Relaxed structures: P4/mbm Hf3Ge2(100) on Pmc21 InGaN2(110) [wurtzite (10-10)]

3 cells of Hf3Ge2(100) on 2 of InGaN2(110), with [010] along [1-10]; the film is strained by −1.4% and −5.0% in the plane and +2.2% along its normal. The learned potential PET-MAD placed the film on the substrate, for up to three pairs of terminations. DFT then relaxed up to 6 Å on each side of the interface, with the rest of the substrate held and the rest of the film rigid, and the same atoms of each slab alone.

The interface (32 Ga, 24 Ge, 36 Hf, 32 In and 64 N atoms), relaxed in r2SCAN+rVV10:
188
Lattice="0 6.7356 0 -10.8993 0 0 0 0 50.4" pbc="T T F"
N -6.003 2.797 7.082
N -0.553 2.797 7.082
N -6.254 5.939 7.062
N -0.804 5.939 7.062
In -8.043 2.738 7.175
In -2.593 2.738 7.175
Ga -8.029 6.052 7.403
Ga -2.579 6.052 7.403
In -5.474 0.948 7.911
In -0.024 0.948 7.911
Ga -5.49 4.426 7.912
Ga -0.04 4.426 7.912
N -8.984 4.494 7.88
N -3.535 4.494 7.88
N -8.771 0.937 8.067
N -3.321 0.937 8.067
In -8.166 4.386 9.948
In -2.716 4.386 9.948
N -5.998 4.467 9.889
N -0.549 4.467 9.889
N -6.225 0.874 9.975
N -0.775 0.874 9.975
Ga -8.153 0.976 9.998
Ga -2.704 0.976 9.998
N -8.958 6.156 10.814
N -3.508 6.156 10.814
N -8.74 2.582 10.947
In -5.466 2.638 10.884
N -3.29 2.582 10.947
In -0.016 2.638 10.884
Ga -5.46 6.076 10.868
Ga -0.01 6.076 10.868
Ga -8.167 2.631 12.841
Ga -2.717 2.631 12.841
In -8.173 6.063 12.804
N -6.003 6.12 12.771
In -2.724 6.063 12.804
N -0.553 6.12 12.771
N -6.223 2.545 12.89
N -0.774 2.545 12.89
N -8.948 1.088 13.722
N -3.499 1.088 13.722
Ga -10.892 1.003 13.771
Ga -5.442 1.003 13.771
N -8.728 4.249 13.841
N -3.278 4.249 13.841
In -10.898 4.306 13.808
In -5.449 4.306 13.808
In -8.173 0.985 15.705
N -6.003 1.042 15.672
In -2.724 0.985 15.705
N -0.553 1.042 15.672
Ga -8.167 4.288 15.742
Ga -2.717 4.288 15.742
N -6.223 4.202 15.791
N -0.774 4.202 15.791
N -8.948 2.746 16.623
N -3.499 2.746 16.623
Ga -10.892 2.66 16.672
Ga -5.442 2.66 16.672
N -8.728 5.906 16.742
N -3.278 5.906 16.742
In -10.898 5.963 16.709
In -5.449 5.963 16.709
In -8.173 2.642 18.606
In -2.724 2.642 18.606
N -6.003 2.699 18.574
N -0.553 2.699 18.574
Ga -8.167 5.946 18.643
Ga -2.717 5.946 18.643
N -6.223 5.86 18.692
N -0.774 5.86 18.692
N -8.948 4.403 19.524
N -3.499 4.403 19.524
N -8.728 0.828 19.643
N -3.278 0.828 19.643
In -10.898 0.885 19.61
In -5.449 0.885 19.61
Ga -10.892 4.317 19.573
Ga -5.442 4.317 19.573
Ga -8.167 0.867 21.544
Ga -2.717 0.867 21.544
In -8.173 4.299 21.507
In -2.724 4.299 21.507
N -6.003 4.357 21.475
N -0.553 4.357 21.475
N -6.223 0.781 21.593
N -0.774 0.781 21.593
N -8.948 6.06 22.425
N -3.499 6.06 22.425
In -10.898 2.542 22.511
N -8.728 2.485 22.544
In -5.449 2.542 22.511
N -3.278 2.485 22.544
Ga -10.892 5.975 22.474
Ga -5.442 5.975 22.474
In -8.111 6.006 24.348
Ga -8.129 2.524 24.366
Ga -2.708 2.469 24.441
N -5.949 6.019 24.396
In -2.745 6.002 24.439
N -0.578 6 24.374
N -6.187 2.446 24.535
N -0.769 2.486 24.514
N -9.009 1.007 25.17
Ga -0.045 0.893 25.33
N -3.265 4.094 25.346
N -8.696 4.157 25.257
Ga -5.433 0.887 25.466
N -3.466 0.997 25.53
In -10.866 4.244 25.497
In -5.396 4.218 25.477
Ga -7.986 4.225 27.009
In -8.378 0.967 27.133
Ga -2.633 4.069 27.124
N -0.489 0.946 27.247
N -6.21 0.894 27.26
N -0.754 4.114 27.503
N -6.045 4.164 27.536
In -2.71 0.803 27.621
N -8.829 2.83 28.056
N -8.643 5.702 28.058
Ga -10.815 2.524 28.281
N -3.147 5.524 28.265
Ga -6.13 2.371 28.468
N -3.198 2.827 28.724
In -10.665 6.371 28.824
In -6.761 6.367 29.1
Hf -4.606 4.52 29.211
Hf -8.864 4.166 29.664
Hf -1.502 4.314 29.662
Hf -3.234 2.148 30.714
Ge -4.888 0.108 30.822
Ge -1.57 0.115 30.784
Ge -8.729 0.238 30.871
Hf -10.63 2.085 31.144
Hf -6.803 2.109 31.143
Hf -10.553 5.488 32.185
Hf -6.869 5.475 32.185
Hf -3.236 5.462 32.281
Ge -8.716 3.449 32.422
Ge -4.996 3.441 32.415
Ge -1.514 3.425 32.437
Hf -5.077 0.949 33.435
Hf -1.441 0.943 33.448
Hf -8.693 0.954 33.483
Ge -8.706 5.172 34.339
Ge -5.09 5.171 34.368
Ge -1.423 5.171 34.372
Hf -10.527 3.134 34.611
Hf -6.887 3.138 34.604
Hf -3.26 3.142 34.628
Hf -10.523 6.504 35.834
Hf -6.889 6.504 35.834
Hf -3.256 6.504 35.834
Ge -8.706 1.815 36.083
Ge -5.073 1.815 36.083
Ge -1.44 1.815 36.083
Hf -8.706 4.316 37.035
Hf -5.072 4.316 37.035
Hf -1.439 4.316 37.035
Ge -8.706 0.082 37.987
Ge -5.073 0.082 37.987
Ge -1.44 0.082 37.987
Hf -10.522 2.128 38.237
Hf -6.889 2.128 38.237
Hf -3.256 2.128 38.237
Hf -10.523 5.489 39.466
Hf -6.89 5.489 39.466
Hf -3.257 5.489 39.466
Ge -8.706 3.453 39.705
Ge -5.073 3.453 39.705
Ge -1.44 3.453 39.705
Hf -8.706 0.946 40.619
Hf -5.072 0.946 40.619
Hf -1.439 0.946 40.619
Ge -8.707 5.174 41.642
Ge -5.074 5.174 41.642
Ge -1.44 5.174 41.642
Hf -10.524 3.111 41.854
Hf -6.891 3.111 41.854
Hf -3.258 3.111 41.854
Hf -10.523 6.656 42.905
Hf -6.89 6.656 42.905
Hf -3.257 6.656 42.905
Ge -8.706 1.788 43.33
Ge -5.073 1.788 43.33
Ge -1.44 1.788 43.33

The strained slab of P4/mbm Hf3Ge2(100) alone (24 Ge and 36 Hf atoms), relaxed in r2SCAN+rVV10:
60
Lattice="0 6.7356 0 -10.8993 0 0 0 0 26.88" pbc="T T F"
Hf -8.661 4.266 6.75
Hf -5.028 4.266 6.75
Hf -1.395 4.266 6.75
Ge -8.661 0.092 7.491
Ge -5.028 0.092 7.491
Ge -1.395 0.092 7.491
Hf -10.478 2.054 7.846
Hf -6.845 2.054 7.846
Hf -3.212 2.054 7.846
Hf -10.478 5.475 9.015
Hf -6.845 5.475 9.015
Hf -3.212 5.475 9.015
Ge -8.661 3.416 9.295
Ge -5.028 3.416 9.295
Ge -1.395 3.416 9.295
Hf -8.661 0.919 10.258
Hf -5.028 0.919 10.258
Hf -1.395 0.919 10.258
Ge -8.661 5.152 11.189
Ge -5.028 5.152 11.189
Ge -1.395 5.152 11.189
Hf -10.478 3.104 11.448
Hf -6.845 3.104 11.448
Hf -3.212 3.104 11.448
Hf -10.478 6.476 12.659
Hf -6.845 6.476 12.659
Hf -3.211 6.476 12.659
Ge -8.662 1.787 12.909
Ge -5.028 1.787 12.909
Ge -1.395 1.787 12.909
Hf -8.661 4.288 13.861
Hf -5.028 4.288 13.861
Hf -1.395 4.288 13.861
Ge -8.661 0.054 14.813
Ge -5.028 0.054 14.813
Ge -1.395 0.054 14.813
Hf -10.478 2.1 15.063
Hf -6.845 2.1 15.063
Hf -3.211 2.1 15.063
Hf -10.478 5.461 16.292
Hf -6.845 5.461 16.292
Hf -3.212 5.461 16.292
Ge -8.661 3.425 16.531
Ge -5.028 3.425 16.531
Ge -1.395 3.425 16.531
Hf -8.661 0.918 17.445
Hf -5.028 0.918 17.445
Hf -1.395 0.918 17.445
Ge -8.662 5.146 18.468
Ge -5.029 5.146 18.468
Ge -1.396 5.146 18.468
Hf -10.479 3.083 18.68
Hf -6.846 3.083 18.68
Hf -3.213 3.083 18.68
Hf -10.479 6.628 19.731
Hf -6.845 6.628 19.731
Hf -3.212 6.628 19.731
Ge -8.661 1.76 20.156
Ge -5.028 1.76 20.156
Ge -1.395 1.76 20.156

The interface (32 Ga, 24 Ge, 36 Hf, 32 In and 64 N atoms), relaxed in r2SCAN+rVV10:
188
Lattice="0 6.7356 0 -10.8993 0 0 0 0 50.4" pbc="T T F"
N -6.003 2.797 6.94
N -0.553 2.797 6.94
N -6.254 5.939 6.921
N -0.804 5.939 6.921
In -8.043 2.738 7.034
In -2.593 2.738 7.034
Ga -8.029 6.052 7.262
Ga -2.579 6.052 7.262
N -8.984 4.494 7.739
N -3.535 4.494 7.739
In -5.474 0.948 7.77
In -0.024 0.948 7.77
Ga -5.49 4.426 7.771
Ga -0.04 4.426 7.771
N -8.771 0.937 7.926
N -3.321 0.937 7.926
N -5.998 4.467 9.748
N -0.549 4.467 9.748
N -6.225 0.874 9.834
N -0.775 0.874 9.834
In -8.166 4.386 9.807
In -2.716 4.386 9.807
Ga -8.153 0.976 9.857
Ga -2.704 0.976 9.857
In -5.466 2.638 10.743
In -0.016 2.638 10.743
Ga -5.46 6.076 10.727
Ga -0.01 6.076 10.727
N -8.958 6.156 10.673
N -3.508 6.156 10.673
N -8.74 2.582 10.806
N -3.29 2.582 10.806
N -6.003 6.12 12.63
N -0.553 6.12 12.63
N -6.223 2.545 12.749
N -0.774 2.545 12.749
Ga -8.167 2.631 12.7
Ga -2.717 2.631 12.7
In -8.173 6.063 12.663
In -2.724 6.063 12.663
Ga -10.892 1.003 13.63
Ga -5.442 1.003 13.63
N -8.948 1.088 13.581
N -3.499 1.088 13.581
N -8.728 4.249 13.7
N -3.278 4.249 13.7
In -10.898 4.306 13.667
In -5.449 4.306 13.667
N -6.003 1.042 15.531
N -0.553 1.042 15.531
In -8.173 0.985 15.564
In -2.724 0.985 15.564
N -6.223 4.202 15.65
N -0.774 4.202 15.65
Ga -8.167 4.288 15.601
Ga -2.717 4.288 15.601
Ga -10.892 2.66 16.531
N -8.948 2.746 16.482
Ga -5.442 2.66 16.531
N -3.499 2.746 16.482
N -8.728 5.906 16.601
N -3.278 5.906 16.601
In -10.898 5.963 16.568
In -5.449 5.963 16.568
N -6.003 2.699 18.433
N -0.553 2.699 18.433
In -8.173 2.642 18.465
In -2.724 2.642 18.465
Ga -8.167 5.946 18.502
Ga -2.717 5.946 18.502
N -6.223 5.86 18.551
N -0.774 5.86 18.551
Ga -10.892 4.317 19.432
Ga -5.442 4.317 19.432
N -8.948 4.403 19.383
N -3.499 4.403 19.383
N -8.728 0.828 19.502
N -3.278 0.828 19.502
In -10.898 0.885 19.469
In -5.449 0.885 19.469
N -6.003 4.357 21.334
N -0.553 4.357 21.334
Ga -8.167 0.867 21.403
Ga -2.717 0.867 21.403
In -8.173 4.299 21.366
In -2.724 4.299 21.366
N -6.223 0.781 21.452
N -0.774 0.781 21.452
Ga -10.892 5.975 22.333
Ga -5.442 5.975 22.333
N -8.948 6.06 22.284
N -3.499 6.06 22.284
In -10.898 2.542 22.37
N -8.728 2.485 22.403
In -5.449 2.542 22.37
N -3.278 2.485 22.403
N -6.013 6.018 24.198
N -0.554 6.033 24.224
N -6.23 2.436 24.333
Ga -8.177 2.518 24.299
Ga -2.705 2.512 24.327
In -8.182 5.976 24.27
In -2.717 5.98 24.267
N -0.762 2.491 24.372
Ga -5.437 0.884 25.176
Ga 0 0.913 25.2
N -8.949 0.988 25.231
In -5.419 4.216 25.195
N -3.49 0.977 25.254
N -8.771 4.145 25.259
N -3.25 4.148 25.302
In -0.032 4.264 25.338
N -6.014 0.912 27.033
N -0.635 0.937 27.047
Ga -8.179 4.146 27.108
N -6.241 4.074 27.113
In -8.171 0.897 27.241
Ga -2.737 4.198 27.21
In -2.8 0.713 27.309
N -0.791 4.274 27.399
Ga -5.427 2.527 27.94
Ga -0.146 2.558 27.974
N -9.064 2.666 28.034
N -3.449 2.626 28.124
In -5.724 5.897 28.222
N -3.457 5.63 28.35
N -8.564 5.72 28.26
In -10.801 6.185 28.433
Ge -2.553 2.509 29.921
Ge -9.445 2.655 29.995
Hf -7.852 4.922 30.142
Ge -6.126 2.766 30.215
Hf -4.131 4.729 30.22
Hf -0.691 4.434 30.453
Hf -0.528 1.208 31.198
Hf -7.819 1.287 31.617
Hf -4.271 1.31 31.603
Ge -9.678 5.947 31.789
Ge -6.007 6.002 31.756
Ge -2.4 5.985 31.793
Hf -9.665 3.466 32.716
Hf -2.42 3.458 32.711
Hf -6.018 3.51 32.788
Ge -2.377 0.962 33.645
Ge -9.676 0.957 33.652
Ge -6.035 0.963 33.717
Hf -0.582 5.643 33.908
Hf -7.854 5.665 33.959
Hf -4.204 5.67 33.955
Hf -7.86 2.294 35.136
Hf -4.199 2.29 35.127
Hf -0.578 2.281 35.132
Ge -9.663 4.335 35.397
Ge -6.03 4.335 35.397
Ge -2.397 4.335 35.397
Hf -9.663 0.1 36.349
Hf -6.029 0.1 36.349
Hf -2.396 0.1 36.349
Ge -9.663 2.601 37.301
Ge -6.03 2.601 37.301
Ge -2.397 2.601 37.301
Hf -7.846 4.647 37.552
Hf -4.213 4.647 37.552
Hf -0.58 4.647 37.552
Hf -7.847 1.276 38.762
Hf -4.214 1.276 38.762
Hf -0.581 1.276 38.762
Ge -9.662 5.972 39.018
Ge -6.029 5.972 39.018
Ge -2.396 5.972 39.018
Hf -9.664 3.474 39.95
Hf -6.031 3.474 39.95
Hf -2.398 3.474 39.95
Ge -9.664 0.977 40.896
Ge -6.031 0.977 40.896
Ge -2.398 0.977 40.896
Hf -7.848 5.656 41.2
Hf -4.215 5.656 41.2
Hf -0.582 5.656 41.2
Hf -7.849 2.324 42.331
Hf -4.215 2.324 42.331
Hf -0.582 2.324 42.331
Ge -9.666 4.282 42.697
Ge -6.033 4.282 42.697
Ge -2.4 4.282 42.697
Hf -9.664 0.111 43.487
Hf -6.031 0.111 43.487
Hf -2.398 0.111 43.487

The strained slab of P4/mbm Hf3Ge2(100) alone (24 Ge and 36 Hf atoms), relaxed in r2SCAN+rVV10:
60
Lattice="0 6.7356 0 -10.8993 0 0 0 0 26.88" pbc="T T F"
Ge -9.65 2.655 6.669
Ge -6.017 2.655 6.669
Ge -2.383 2.656 6.669
Hf -7.833 4.486 7.177
Hf -4.2 4.486 7.177
Hf -0.567 4.486 7.177
Hf -7.833 1.344 8.161
Hf -4.2 1.344 8.161
Hf -0.567 1.344 8.161
Ge -9.65 6.003 8.415
Ge -6.017 6.003 8.415
Ge -2.384 6.003 8.415
Hf -9.65 3.49 9.44
Hf -6.016 3.49 9.44
Hf -2.384 3.49 9.44
Ge -9.65 0.974 10.335
Ge -6.017 0.974 10.335
Ge -2.383 0.974 10.335
Hf -7.833 5.681 10.597
Hf -4.2 5.681 10.597
Hf -0.567 5.681 10.597
Hf -7.833 2.296 11.803
Hf -4.2 2.296 11.803
Hf -0.567 2.296 11.803
Ge -9.65 4.355 12.066
Ge -6.017 4.355 12.066
Ge -2.384 4.355 12.066
Hf -9.649 0.12 13.018
Hf -6.016 0.12 13.018
Hf -2.383 0.12 13.018
Ge -9.65 2.621 13.97
Ge -6.017 2.621 13.97
Ge -2.383 2.621 13.97
Hf -7.833 4.667 14.22
Hf -4.2 4.667 14.22
Hf -0.567 4.667 14.22
Hf -7.833 1.296 15.431
Hf -4.2 1.296 15.431
Hf -0.567 1.296 15.431
Ge -9.649 5.992 15.686
Ge -6.016 5.992 15.686
Ge -2.383 5.992 15.686
Hf -9.651 3.494 16.619
Hf -6.018 3.494 16.619
Hf -2.385 3.494 16.619
Ge -9.65 0.997 17.565
Ge -6.017 0.997 17.565
Ge -2.384 0.997 17.565
Hf -7.835 5.676 17.869
Hf -4.202 5.676 17.869
Hf -0.569 5.676 17.869
Hf -7.835 2.344 18.999
Hf -4.202 2.344 18.999
Hf -0.569 2.344 18.999
Ge -9.652 4.303 19.366
Ge -6.019 4.303 19.366
Ge -2.386 4.303 19.366
Hf -9.651 0.131 20.155
Hf -6.018 0.131 20.155
Hf -2.385 0.131 20.155
